Relaxed structures from a DFT study of Ru(dmbd)(CO)3 adsorbed on Ru(10-15)

They can include metastable forms and reference structures, such as a clean host or a free molecule. Learned potentials proposed many of the starting structures, and made any amorphous part.

A slab (C9H10O3Ru101), relaxed in rev-vdW-DF2 with the first 50 atoms held:
123
Lattice="14.2115 0 0 -6.4626 11.9131 0 0 0 25" pbc="T T F"
Ru 7.378 0.919 6
Ru 6.086 3.301 6
Ru 4.793 5.684 6
Ru 3.501 8.067 6
Ru 2.208 10.449 6
Ru 0.273 0.148 6.134
Ru -1.02 2.53 6.134
Ru -2.312 4.913 6.134
Ru -3.605 7.296 6.134
Ru -4.897 9.678 6.134
Ru 4.793 1.058 6.803
Ru 3.501 3.441 6.803
Ru 2.208 5.824 6.803
Ru 0.916 8.206 6.803
Ru -0.377 10.589 6.803
Ru 11.899 0.287 6.937
Ru 10.607 2.67 6.937
Ru 9.314 5.053 6.937
Ru 8.022 7.435 6.937
Ru 6.729 9.818 6.937
Ru 2.208 1.198 7.607
Ru 0.916 3.581 7.607
Ru -0.377 5.963 7.607
Ru -1.669 8.346 7.607
Ru -2.962 10.729 7.607
Ru 9.314 0.427 7.741
Ru 8.022 2.81 7.741
Ru 6.729 5.192 7.741
Ru 5.437 7.575 7.741
Ru 4.144 9.957 7.741
Ru -0.377 1.338 8.411
Ru -1.669 3.72 8.411
Ru -2.962 6.103 8.411
Ru -4.254 8.485 8.411
Ru -5.547 10.868 8.411
Ru 6.729 0.567 8.544
Ru 5.437 2.949 8.544
Ru 4.144 5.332 8.544
Ru 2.852 7.714 8.544
Ru 1.559 10.097 8.544
Ru 11.25 1.477 9.214
Ru 9.957 3.86 9.214
Ru 8.665 6.242 9.214
Ru 7.372 8.625 9.214
Ru 6.08 11.008 9.214
Ru 4.144 0.706 9.348
Ru 2.852 3.089 9.348
Ru 1.559 5.471 9.348
Ru 0.267 7.854 9.348
Ru -1.026 10.237 9.348
Ru 8.673 1.621 10.008
Ru 7.381 4.005 10.014
Ru 6.088 6.389 10.013
Ru 4.786 8.768 9.992
Ru 3.497 11.151 10.009
Ru 1.56 0.845 10.15
Ru 0.269 3.227 10.124
Ru -1.015 5.609 10.12
Ru -2.308 7.998 10.119
Ru -3.612 10.384 10.142
Ru 6.073 1.757 10.797
Ru 4.775 4.135 10.799
Ru 3.494 6.529 10.79
Ru 2.202 8.907 10.8
Ru 0.903 11.287 10.8
Ru 13.168 0.982 10.934
Ru 11.887 3.36 10.918
Ru 10.584 5.737 10.934
Ru 9.307 8.099 10.906
Ru 8.003 10.511 10.904
Ru 3.487 1.891 11.635
Ru 2.188 4.285 11.613
Ru 10.576 1.121 11.728
Ru 9.297 3.495 11.733
Ru 7.994 5.88 11.745
Ru 0.879 6.65 11.651
Ru 6.687 8.263 11.743
Ru -0.412 9.033 11.65
Ru 5.391 10.645 11.746
Ru -1.714 11.417 11.654
Ru -0.439 4.392 12.339
Ru -1.704 6.771 12.327
Ru -2.979 9.129 12.322
Ru 7.962 1.246 12.47
Ru 0.934 2.088 12.518
Ru 6.672 3.629 12.469
Ru 5.384 6.005 12.47
Ru 4.095 8.387 12.47
Ru 2.79 10.773 12.474
Ru -4.274 11.529 12.478
Ru 12.475 2.247 13.135
Ru 11.275 4.594 13.08
Ru 10.015 6.93 13.079
Ru 8.594 9.184 13.06
Ru 5.499 1.417 13.233
Ru 2.891 6.239 13.225
Ru 1.592 8.586 13.231
Ru 0.304 10.967 13.234
Ru 7.297 11.697 13.155
Ru 4.214 3.859 13.267
C 1.945 2.49 14.178
C -5.103 10.903 14.293
C 13.173 0.913 14.713
O 2.761 3.293 14.652
O -4.996 9.817 14.947
Ru 1.061 0.906 15.019
O 12.216 1.452 15.259
H 3.644 0.17 15.979
C 2.831 0.827 16.305
H 3.138 1.854 16.508
C 0.619 2.317 16.645
H -0.327 2.861 16.585
H 1.501 2.948 16.774
C 1.766 0.211 17.043
C 0.582 0.998 17.205
H -3.752 10.192 17.151
H -5.495 10.145 17.495
C -4.582 10.741 17.61
H 6.896 11.325 17.611
H 12.691 1.064 17.666
C 13.572 0.453 17.889
H -4.373 10.834 18.69
H 13.736 0.477 18.98

A slab (C9H10O3Ru101), relaxed in rev-vdW-DF2 with the first 50 atoms held:
123
Lattice="14.2115 0 0 -6.4626 11.9131 0 0 0 25" pbc="T T F"
Ru 7.378 0.919 6
Ru 6.086 3.301 6
Ru 4.793 5.684 6
Ru 3.501 8.067 6
Ru 2.208 10.449 6
Ru 0.273 0.148 6.134
Ru -1.02 2.53 6.134
Ru -2.312 4.913 6.134
Ru -3.605 7.296 6.134
Ru -4.897 9.678 6.134
Ru 4.793 1.058 6.803
Ru 3.501 3.441 6.803
Ru 2.208 5.824 6.803
Ru 0.916 8.206 6.803
Ru -0.377 10.589 6.803
Ru 11.899 0.287 6.937
Ru 10.607 2.67 6.937
Ru 9.314 5.053 6.937
Ru 8.022 7.435 6.937
Ru 6.729 9.818 6.937
Ru 2.208 1.198 7.607
Ru 0.916 3.581 7.607
Ru -0.377 5.963 7.607
Ru -1.669 8.346 7.607
Ru -2.962 10.729 7.607
Ru 9.314 0.427 7.741
Ru 8.022 2.81 7.741
Ru 6.729 5.192 7.741
Ru 5.437 7.575 7.741
Ru 4.144 9.957 7.741
Ru -0.377 1.338 8.411
Ru -1.669 3.72 8.411
Ru -2.962 6.103 8.411
Ru -4.254 8.485 8.411
Ru -5.547 10.868 8.411
Ru 6.729 0.567 8.544
Ru 5.437 2.949 8.544
Ru 4.144 5.332 8.544
Ru 2.852 7.714 8.544
Ru 1.559 10.097 8.544
Ru 11.25 1.477 9.214
Ru 9.957 3.86 9.214
Ru 8.665 6.242 9.214
Ru 7.372 8.625 9.214
Ru 6.08 11.008 9.214
Ru 4.144 0.706 9.348
Ru 2.852 3.089 9.348
Ru 1.559 5.471 9.348
Ru 0.267 7.854 9.348
Ru -1.026 10.237 9.348
Ru 8.674 1.625 10.006
Ru 7.378 4.002 10.008
Ru 6.086 6.373 10.001
Ru 4.785 8.762 10.019
Ru 3.489 11.152 10.008
Ru 1.558 0.848 10.113
Ru 0.278 3.233 10.12
Ru -1.014 5.616 10.118
Ru -2.315 7.998 10.115
Ru -3.605 10.378 10.117
Ru 6.076 1.752 10.793
Ru 4.784 4.129 10.781
Ru 3.495 6.526 10.82
Ru 2.199 8.912 10.786
Ru 0.91 11.292 10.789
Ru 13.182 0.973 10.939
Ru 11.886 3.363 10.93
Ru 10.588 5.747 10.931
Ru 9.29 8.133 10.945
Ru 7.996 10.51 10.94
Ru 3.453 1.862 11.637
Ru 0.902 6.646 11.637
Ru -0.415 9.037 11.627
Ru 10.582 1.119 11.737
Ru 9.288 3.495 11.75
Ru 2.172 4.284 11.65
Ru 8.011 5.871 11.736
Ru 5.397 10.687 11.693
Ru -1.706 11.412 11.653
Ru 6.709 8.215 11.789
Ru 0.853 2.006 12.345
Ru -0.422 4.397 12.336
Ru -1.715 6.788 12.333
Ru -3.015 9.16 12.346
Ru -4.302 11.551 12.328
Ru 7.978 1.246 12.466
Ru 6.705 3.605 12.453
Ru 5.454 5.978 12.538
Ru 2.787 10.797 12.464
Ru 4.144 8.505 12.592
Ru 12.567 2.21 13.083
Ru 11.284 4.58 13.08
Ru 10.014 6.955 13.085
Ru 8.706 9.359 13.118
Ru 7.386 11.706 13.117
Ru 5.486 1.4 13.22
Ru 4.14 3.7 13.221
Ru 1.489 8.623 13.246
Ru 0.289 10.985 13.213
Ru 2.988 6.223 13.383
C 6.045 8.869 13.607
O 6.81 9.794 14.167
C 4.78 5.466 14.508
C 3.01 7.838 14.666
Ru 5.002 7.433 14.862
O 4.841 4.374 15.126
O 2.154 8.497 15.294
H 7.68 6.563 15.51
C 6.963 7.295 15.897
H 7.334 8.319 15.94
C 4.931 8.974 16.427
H 5.868 9.528 16.364
H 4.032 9.594 16.459
C 5.981 6.82 16.818
H 6.761 4.814 16.873
C 4.873 7.697 17.072
C 6.102 5.469 17.456
H 5.142 4.959 17.597
H 2.828 7.906 17.698
H 3.434 6.232 17.792
C 3.705 7.288 17.924
H 6.562 5.608 18.449
H 3.958 7.437 18.987

A slab (C9H10O3Ru101), relaxed in rev-vdW-DF2 with the first 50 atoms held:
123
Lattice="14.2115 0 0 -6.4626 11.9131 0 0 0 25" pbc="T T F"
Ru 7.378 0.919 6
Ru 6.086 3.301 6
Ru 4.793 5.684 6
Ru 3.501 8.067 6
Ru 2.208 10.449 6
Ru 0.273 0.148 6.134
Ru -1.02 2.53 6.134
Ru -2.312 4.913 6.134
Ru -3.605 7.296 6.134
Ru -4.897 9.678 6.134
Ru 4.793 1.058 6.803
Ru 3.501 3.441 6.803
Ru 2.208 5.824 6.803
Ru 0.916 8.206 6.803
Ru -0.377 10.589 6.803
Ru 11.899 0.287 6.937
Ru 10.607 2.67 6.937
Ru 9.314 5.053 6.937
Ru 8.022 7.435 6.937
Ru 6.729 9.818 6.937
Ru 2.208 1.198 7.607
Ru 0.916 3.581 7.607
Ru -0.377 5.963 7.607
Ru -1.669 8.346 7.607
Ru -2.962 10.729 7.607
Ru 9.314 0.427 7.741
Ru 8.022 2.81 7.741
Ru 6.729 5.192 7.741
Ru 5.437 7.575 7.741
Ru 4.144 9.957 7.741
Ru -0.377 1.338 8.411
Ru -1.669 3.72 8.411
Ru -2.962 6.103 8.411
Ru -4.254 8.485 8.411
Ru -5.547 10.868 8.411
Ru 6.729 0.567 8.544
Ru 5.437 2.949 8.544
Ru 4.144 5.332 8.544
Ru 2.852 7.714 8.544
Ru 1.559 10.097 8.544
Ru 11.25 1.477 9.214
Ru 9.957 3.86 9.214
Ru 8.665 6.242 9.214
Ru 7.372 8.625 9.214
Ru 6.08 11.008 9.214
Ru 4.144 0.706 9.348
Ru 2.852 3.089 9.348
Ru 1.559 5.471 9.348
Ru 0.267 7.854 9.348
Ru -1.026 10.237 9.348
Ru 8.668 1.619 10.008
Ru 7.382 4.001 10.026
Ru 6.086 6.388 10.033
Ru 4.789 8.767 10.008
Ru 3.506 11.154 10.008
Ru 1.566 0.852 10.113
Ru 0.276 3.231 10.113
Ru -1.028 5.614 10.112
Ru -2.312 7.995 10.113
Ru -3.611 10.373 10.11
Ru 6.082 1.756 10.787
Ru 4.787 4.141 10.819
Ru 3.497 6.526 10.79
Ru 2.2 8.907 10.789
Ru 0.909 11.284 10.789
Ru 13.176 0.982 10.93
Ru 11.879 3.361 10.929
Ru 10.587 5.746 10.942
Ru 9.291 8.128 10.941
Ru 8.001 10.512 10.929
Ru 3.458 1.89 11.639
Ru 2.181 4.254 11.634
Ru 0.864 6.652 11.615
Ru -0.407 9.03 11.649
Ru -1.713 11.388 11.617
Ru 10.58 1.115 11.746
Ru 9.307 3.479 11.737
Ru 6.698 8.294 11.731
Ru 5.411 10.643 11.746
Ru 7.957 5.851 11.834
Ru 0.873 2.021 12.333
Ru -0.423 4.403 12.331
Ru -1.712 6.779 12.342
Ru -3.009 9.166 12.336
Ru -4.3 11.546 12.332
Ru 7.992 1.223 12.456
Ru 4.088 8.411 12.462
Ru 2.808 10.775 12.467
Ru 6.736 3.599 12.574
Ru 5.409 6.075 12.583
Ru 12.577 2.197 13.08
Ru 11.315 4.561 13.083
Ru 10.008 6.985 13.089
Ru 8.702 9.387 13.082
Ru 7.399 11.734 13.081
Ru 5.426 1.285 13.215
Ru 2.748 6.233 13.225
Ru 1.58 8.6 13.212
Ru 0.315 10.926 13.213
Ru 4.228 3.825 13.376
C 7.679 5.871 13.877
O 8.614 6.491 14.485
C 5.831 2.975 14.559
C 4.303 5.546 14.604
Ru 6.19 4.913 14.943
O 5.971 1.884 15.171
O 3.467 6.25 15.221
H 8.311 3.339 16.098
H 5.695 7.432 16.238
C 7.826 4.297 16.306
H 8.5 5.152 16.353
C 6.365 6.581 16.387
H 7.426 6.83 16.424
C 6.625 4.262 17.081
C 5.849 5.465 17.117
H 6.763 2.155 17.511
H 3.987 6.43 17.612
H 5.113 2.802 17.666
H 3.909 4.653 17.692
C 6.177 3.029 17.811
C 4.55 5.527 17.869
H 6.335 3.195 18.891
H 4.775 5.558 18.949

A slab (C9H10O3Ru101), relaxed in rev-vdW-DF2 with the first 50 atoms held:
123
Lattice="14.2115 0 0 -6.4626 11.9131 0 0 0 25" pbc="T T F"
Ru 7.378 0.919 6
Ru 6.086 3.301 6
Ru 4.793 5.684 6
Ru 3.501 8.067 6
Ru 2.208 10.449 6
Ru 0.273 0.148 6.134
Ru -1.02 2.53 6.134
Ru -2.312 4.913 6.134
Ru -3.605 7.296 6.134
Ru -4.897 9.678 6.134
Ru 4.793 1.058 6.803
Ru 3.501 3.441 6.803
Ru 2.208 5.824 6.803
Ru 0.916 8.206 6.803
Ru -0.377 10.589 6.803
Ru 11.899 0.287 6.937
Ru 10.607 2.67 6.937
Ru 9.314 5.053 6.937
Ru 8.022 7.435 6.937
Ru 6.729 9.818 6.937
Ru 2.208 1.198 7.607
Ru 0.916 3.581 7.607
Ru -0.377 5.963 7.607
Ru -1.669 8.346 7.607
Ru -2.962 10.729 7.607
Ru 9.314 0.427 7.741
Ru 8.022 2.81 7.741
Ru 6.729 5.192 7.741
Ru 5.437 7.575 7.741
Ru 4.144 9.957 7.741
Ru -0.377 1.338 8.411
Ru -1.669 3.72 8.411
Ru -2.962 6.103 8.411
Ru -4.254 8.485 8.411
Ru -5.547 10.868 8.411
Ru 6.729 0.567 8.544
Ru 5.437 2.949 8.544
Ru 4.144 5.332 8.544
Ru 2.852 7.714 8.544
Ru 1.559 10.097 8.544
Ru 11.25 1.477 9.214
Ru 9.957 3.86 9.214
Ru 8.665 6.242 9.214
Ru 7.372 8.625 9.214
Ru 6.08 11.008 9.214
Ru 4.144 0.706 9.348
Ru 2.852 3.089 9.348
Ru 1.559 5.471 9.348
Ru 0.267 7.854 9.348
Ru -1.026 10.237 9.348
Ru 8.676 1.629 10.018
Ru 7.37 3.995 9.997
Ru 6.088 6.388 10.006
Ru 4.797 8.769 10.018
Ru 3.501 11.15 10.014
Ru 1.562 0.85 10.122
Ru 0.275 3.231 10.121
Ru -1.029 5.618 10.127
Ru -2.311 7.99 10.141
Ru -3.602 10.379 10.129
Ru 6.077 1.758 10.801
Ru 4.793 4.139 10.795
Ru 3.495 6.521 10.797
Ru 2.194 8.902 10.804
Ru 0.909 11.289 10.797
Ru 13.17 0.973 10.938
Ru 11.872 3.389 10.949
Ru 10.588 5.701 10.893
Ru 9.295 8.153 10.906
Ru 7.995 10.513 10.946
Ru 2.18 4.265 11.648
Ru 0.901 6.658 11.626
Ru -0.387 9.053 11.624
Ru -1.706 11.411 11.65
Ru 10.578 1.117 11.727
Ru 3.463 1.883 11.653
Ru 9.315 3.507 11.736
Ru 6.713 8.262 11.73
Ru 5.411 10.644 11.735
Ru 7.973 5.852 11.752
Ru 0.857 2.012 12.332
Ru -0.392 4.41 12.318
Ru -3 9.193 12.344
Ru -4.305 11.547 12.335
Ru 7.966 1.235 12.476
Ru 6.674 3.618 12.475
Ru 5.381 6.01 12.474
Ru -1.644 6.83 12.486
Ru 4.084 8.389 12.474
Ru 2.799 10.766 12.475
Ru 9.802 6.892 13.045
Ru 12.532 2.193 13.095
Ru 8.697 9.363 13.121
Ru 7.409 11.74 13.098
Ru 5.473 1.425 13.233
Ru 4.19 3.812 13.23
Ru 2.917 6.177 13.23
Ru 0.312 10.991 13.233
Ru 11.401 4.581 13.253
Ru 1.613 8.573 13.279
C -0.847 7.356 14.217
O 0.202 7.797 14.69
H 0.065 3.579 14.793
C 9.743 7.94 14.75
H 12.216 2.36 15.028
C 11.651 3.364 15.004
Ru -2.704 6.929 15.025
O 9.037 8.788 15.283
H 10.642 3.181 15.396
H 0.274 5.201 15.503
C -0.266 4.249 15.603
C -1.766 4.417 15.605
H 9.792 5.1 16.047
C -2.276 8.345 16.202
C -2.295 5.392 16.549
H 0.05 3.785 16.556
C 10.527 5.721 16.562
O -2.025 9.264 16.857
H -0.439 6.169 17.419
H 10.137 6.272 17.419
C -1.428 5.801 17.72
H -1.922 6.59 18.301
H -1.274 4.937 18.39
